Relaxed structures from a DFT study of the aqueous equilibrium [Cr(H2PO4)(H2O)5]²⁺ ⇌ [Cr(HPO4)(H2O)5]⁺ + H⁺; ligand, in any protonation state: phosphate

They can include metastable forms and fragments. Learned potentials proposed many of the starting structures.

A dissolved species (1 Cr, 12 H, 9 O and 1 P atoms, charge +2, quartet), relaxed in B3LYP-D4 in a continuum of water:
23
pbc="F F F"
Cr -0.21 0 -0.794
O 0.748 0.813 0.659
P 0.505 0.649 2.165
O -0.908 0.819 2.599
O 1.068 -0.825 2.438
O 1.421 1.663 2.953
O -0.628 1.771 -1.656
O 1.49 -0.032 -1.864
O -1.928 0.163 0.217
O 0.111 -1.838 -0.037
O -1.149 -0.896 -2.343
H 2.322 -0.103 -1.363
H 0.543 -1.839 0.845
H 0.133 2.331 -1.891
H -1.589 -1.748 -2.175
H -1.787 0.41 1.178
H -2.518 -0.61 0.196
H 2.379 1.597 2.789
H 0.61 -2.458 -0.598
H 1.545 -0.67 -2.599
H -1.263 2.344 -1.189
H -1.777 -0.352 -2.852
H 0.883 -1.19 3.322

A dissolved species (1 Cr, 12 H, 9 O and 1 P atoms, charge +2, quartet), relaxed in B3LYP-D4 in a continuum of water:
23
pbc="F F F"
Cr -0.174 0.04 -0.756
O 0.765 0.812 0.735
P 0.492 0.622 2.232
O -0.929 0.788 2.642
O 1.045 -0.858 2.489
O 1.394 1.619 3.056
O -0.538 1.864 -1.53
O 1.544 0.016 -1.798
O -1.908 0.196 0.229
O 0.124 -1.812 -0.024
O -1.084 -0.813 -2.343
H 2.369 -0.043 -1.285
H 0.544 -1.83 0.864
H -1.47 2.135 -1.601
H -1.515 -1.676 -2.211
H -1.78 0.419 1.197
H -2.502 -0.573 0.182
H 2.354 1.563 2.899
H 0.627 -2.425 -0.588
H 1.616 -0.625 -2.528
H -0.114 2.081 -2.379
H -1.71 -0.262 -2.846
H 0.85 -1.236 3.366

A dissolved species (1 Cr, 12 H, 9 O and 1 P atoms, charge +2, quartet), relaxed in B3LYP-D4 in a continuum of water:
23
pbc="F F F"
Cr -0.241 0.057 -0.725
O 0.76 0.79 0.745
P 0.529 0.595 2.248
O -0.87 0.801 2.707
O 1.044 -0.904 2.476
O 1.49 1.556 3.049
O -0.593 1.894 -1.471
O 1.445 0.002 -1.813
O -1.939 0.248 0.318
O 0.031 -1.808 -0.019
O -1.282 -0.746 -2.255
H 2.28 -0.067 -1.316
H 0.462 -1.843 0.864
H -0.137 2.132 -2.297
H -1.133 -1.682 -2.479
H -1.778 0.457 1.283
H -2.554 -0.505 0.279
H 2.442 1.474 2.854
H 0.518 -2.424 -0.594
H 1.494 -0.644 -2.541
H -1.525 2.155 -1.577
H -1.309 -0.255 -3.095
H 0.866 -1.283 3.356

A dissolved species with 12 outer waters (1 Cr, 36 H, 21 O and 1 P atoms, charge +2, quartet), relaxed in B3LYP-D4 in a continuum of water:
59
pbc="F F F"
Cr 0.02 0.719 -0.356
O 0.874 1.379 1.236
P 0.608 1.127 2.718
O -0.79 1.408 3.169
O 1.011 -0.401 2.912
O 1.641 2.005 3.523
O 0.409 2.474 -1.243
O 1.8 0.085 -1.004
O -1.753 1.362 0.425
O -0.328 -1.075 0.504
O -0.945 0.18 -2.009
H 2.396 -0.184 -0.252
H 0.168 -1.198 1.34
H 1.234 2.904 -0.867
H -1.54 -0.63 -1.98
H -1.671 1.464 1.4
H -2.524 0.72 0.267
H 2.516 2.098 3.031
H -0.185 -1.89 -0.064
H 1.797 -0.667 -1.66
H -0.34 3.126 -1.158
H -0.459 0.154 -2.873
H 0.716 -0.874 3.773
O -3.705 -0.303 -0.036
H -3.969 -0.774 0.77
H -3.33 -0.994 -0.634
O -0.073 -3.121 -1.132
H 0.596 -2.818 -1.794
H 0.219 -3.988 -0.812
O 0.317 -0.079 -4.384
H 0.843 0.667 -4.716
H -0.276 -0.323 -5.113
O 2.612 3.564 -0.221
H 3.031 3.048 0.506
H 3.312 3.687 -0.88
O -3.639 -2.662 -4.202
H -3.224 -3.427 -4.631
H -4.57 -2.916 -4.101
O -1.844 3.864 -0.887
H -2.096 3.117 -0.306
H -1.805 4.638 -0.304
O -2.466 -1.952 -1.835
H -2.886 -2.251 -2.679
H -1.754 -2.592 -1.62
O 1.66 -1.872 -2.817
H 1.238 -1.35 -3.54
H 2.478 -2.242 -3.184
O 3.288 -0.525 1.154
H 3.931 -1.251 1.14
H 2.63 -0.756 1.841
O 3.745 2.096 1.912
H 3.771 1.151 1.628
H 4.637 2.312 2.225
O -2.225 -0.349 4.67
H -1.774 0.304 4.079
H -2.844 -0.827 4.096
O 0.165 -1.568 5.038
H 0.133 -2.533 4.943
H -0.78 -1.261 4.995

A dissolved species (1 Cr, 11 H, 9 O and 1 P atoms, charge +1, quartet), relaxed in B3LYP-D4 in a continuum of water:
22
pbc="F F F"
Cr 0.31 -0.245 -0.533
O 0.583 -0.34 1.387
P 0.035 0.59 2.481
O -1.554 0.29 2.382
O 0.553 0.394 3.852
O 0.226 2.079 1.992
O 0.229 1.65 -0.524
O 2.319 -0.111 -0.842
O -1.683 -0.474 -0.241
O 0.006 -0.347 -2.551
O 0.562 -2.3 -0.574
H -2.12 0.829 2.961
H 0.206 2.095 0.964
H -0.529 2.014 -1.008
H 2.623 0.731 -1.224
H 2.729 -0.819 -1.368
H -1.943 -0.213 0.675
H -2.257 0.026 -0.847
H -0.805 -0.789 -2.857
H 0.048 0.502 -3.025
H 0.182 -2.787 -1.325
H 0.279 -2.773 0.228

A dissolved species (1 Cr, 9 H, 8 O and 1 P atoms, charge +1, quartet), relaxed in B3LYP-D4 in a continuum of water:
19
pbc="F F F"
Cr 0.141 0.312 0.125
O -1.371 -0.185 -1.004
P -0.664 -1.45 -1.599
O -1.433 -2.698 -0.95
O -0.594 -1.579 -3.074
O 0.699 -1.289 -0.838
O -0.711 1.934 1.023
O -0.555 -0.754 1.704
O 0.869 1.527 -1.325
O 1.896 0.605 1.119
H -1.496 -0.999 1.652
H 0.243 1.788 -2.023
H -0.404 2.818 0.754
H 1.842 0.847 2.061
H -1.511 -3.466 -1.541
H 1.325 2.337 -1.037
H -0.756 1.94 1.995
H 2.554 -0.11 1.057
H -0.076 -1.578 1.901

A dissolved species (1 Cr, 11 H, 9 O and 1 P atoms, charge +1, quartet), relaxed in B3LYP-D4 in a continuum of water:
22
pbc="F F F"
Cr -0.256 -0.332 -0.462
O -0.077 2.527 2.841
P 0.627 1.628 1.715
O -0.542 0.862 0.99
O 1.552 0.606 2.348
O 1.267 2.591 0.74
O -1.605 -1.615 0.324
O 1.272 -1.185 0.511
O 0.964 1.012 -1.304
O -1.782 0.5 -1.522
O 0.034 -1.666 -1.976
H -0.422 2.02 3.596
H -1.732 -1.558 1.288
H -1.505 -2.558 0.108
H 1.503 -0.613 1.327
H 1.114 -2.093 0.822
H 1.796 0.668 -1.672
H 1.2 1.743 -0.635
H -1.538 0.978 -2.334
H -2.526 -0.082 -1.754
H 0.934 -2.02 -2.091
H -0.279 -1.411 -2.861

A dissolved species (1 Cr, 11 H, 9 O and 1 P atoms, charge +1, quartet), relaxed in B3LYP-D4 in a continuum of water:
22
pbc="F F F"
Cr -0.138 -0.309 -0.481
O -0.294 2.363 2.978
P 0.515 1.588 1.83
O -0.565 0.774 1.022
O 1.499 0.609 2.44
O 1.104 2.653 0.931
O -1.366 -1.764 0.194
O 1.409 -1.107 0.513
O 1.012 1.165 -1.195
O -1.667 0.472 -1.567
O 0.368 -1.475 -2.077
H -0.591 1.794 3.708
H -1.845 -2.3 -0.462
H -2.013 -1.501 0.871
H 1.572 -0.562 1.363
H 1.29 -2.035 0.779
H 1.885 0.902 -1.534
H 1.16 1.879 -0.482
H -2.402 -0.123 -1.796
H -1.426 0.946 -2.382
H -0.312 -1.646 -2.752
H 0.805 -2.327 -1.899

A dissolved species with 12 outer waters (1 Cr, 35 H, 21 O and 1 P atoms, charge +1, quartet), relaxed in B3LYP-D4 in a continuum of water:
58
pbc="F F F"
Cr 0.681 0.157 -0.156
O 0.849 -0.028 1.787
P 0.083 0.721 2.878
O -1.427 0.249 2.68
O 0.569 0.467 4.271
O 0.125 2.262 2.542
O 0.326 2.048 0.032
O 2.668 0.558 -0.31
O -1.286 -0.335 0.019
O 0.537 0.187 -2.156
O 1.176 -1.839 -0.327
H -2.11 0.621 3.338
H 0.161 2.352 1.506
H -0.417 2.372 -0.526
H 2.845 1.471 -0.647
H 3.142 -0.085 -0.904
H -1.618 -0.144 0.927
H -1.927 0.066 -0.639
H -0.17 -0.352 -2.613
H 0.613 1.062 -2.623
H 0.409 -2.4 -0.608
H 1.542 -2.243 0.518
O 0.818 2.612 -3.281
H 1.147 2.707 -4.187
H 1.519 2.967 -2.686
O -3.078 1.197 4.438
H -3.808 0.59 4.635
H -2.481 1.164 5.231
O -1.148 -2.138 -5.856
H -0.307 -1.874 -6.262
H -1.827 -1.769 -6.443
O -1.377 -1.278 -3.27
H -1.376 -2.067 -2.686
H -1.295 -1.595 -4.203
O -1.182 -2.938 -1.056
H -1.558 -3.77 -0.732
H -1.562 -2.227 -0.501
O -2.841 0.546 -1.931
H -2.479 -0.11 -2.578
H -3.798 0.397 -1.89
O 3.575 -1.518 -1.745
H 2.717 -1.896 -1.461
H 3.501 -1.417 -2.707
O -1.562 3.016 -1.811
H -0.846 2.971 -2.478
H -2.078 2.192 -1.942
O 2.429 3.133 -1.134
H 1.609 2.92 -0.601
H 2.822 3.928 -0.745
O 1.649 -2.081 4.383
H 0.976 -2.654 4.78
H 1.252 -1.177 4.396
O 2.28 -2.878 1.828
H 2.008 -2.589 2.737
H 2.286 -3.846 1.855
O -1.125 1.109 6.325
H -1.175 0.361 6.94
H -0.455 0.844 5.647

A dissolved species with 12 outer waters (1 Cr, 35 H, 21 O and 1 P atoms, charge +1, quartet), relaxed in B3LYP-D4 in a continuum of water:
58
pbc="F F F"
Cr -0.237 -0.034 -0.989
O 0.018 2.699 2.475
P 0.697 1.796 1.366
O -0.469 1.117 0.564
O 1.546 0.698 2.007
O 1.479 2.725 0.456
O -1.667 -1.303 -0.398
O 1.145 -1.072 0.01
O 1.205 1.189 -1.698
O -1.604 0.962 -2.04
O 0.046 -1.235 -2.592
H -0.553 2.21 3.153
H -1.75 -1.469 0.586
H -1.606 -2.2 -0.817
H 1.359 -0.68 0.892
H 1.125 -2.069 0.038
H 2.082 0.72 -1.804
H 1.387 1.907 -1.025
H -1.366 1.898 -2.327
H -2.509 1.011 -1.611
H 0.946 -1.703 -2.648
H -0.116 -0.815 -3.451
O 3.555 -0.078 -1.719
H 3.796 0.055 -0.762
H 4.284 0.299 -2.234
O -2.955 0.876 1.71
H -2.064 1.03 1.311
H -2.93 -0.08 1.916
O 2.357 -2.434 -2.562
H 2.176 -2.999 -1.784
H 2.901 -1.686 -2.223
O 1.139 -3.685 -0.314
H 1.327 -4.336 0.379
H 0.234 -3.885 -0.65
O -1.532 1.382 4.131
H -1.026 0.538 4.149
H -2.225 1.23 3.453
O -1.057 3.416 -2.811
H -0.407 3.404 -3.531
H -0.616 3.916 -2.072
O -2 -1.733 2.186
H -2.284 -2.626 2.432
H -1.219 -1.515 2.757
O 0.059 4.703 -0.71
H 0.667 5.421 -0.94
H 0.617 4.019 -0.254
O 4.051 0.392 0.905
H 3.176 0.517 1.35
H 4.472 -0.342 1.377
O 0.081 -0.84 3.672
H 0.616 -1.371 4.28
H 0.713 -0.329 3.1
O -3.971 1.136 -0.842
H -4.544 0.386 -1.066
H -3.736 1.008 0.111
O -1.393 -3.811 -1.399
H -1.36 -3.867 -2.367
H -2.059 -4.463 -1.125
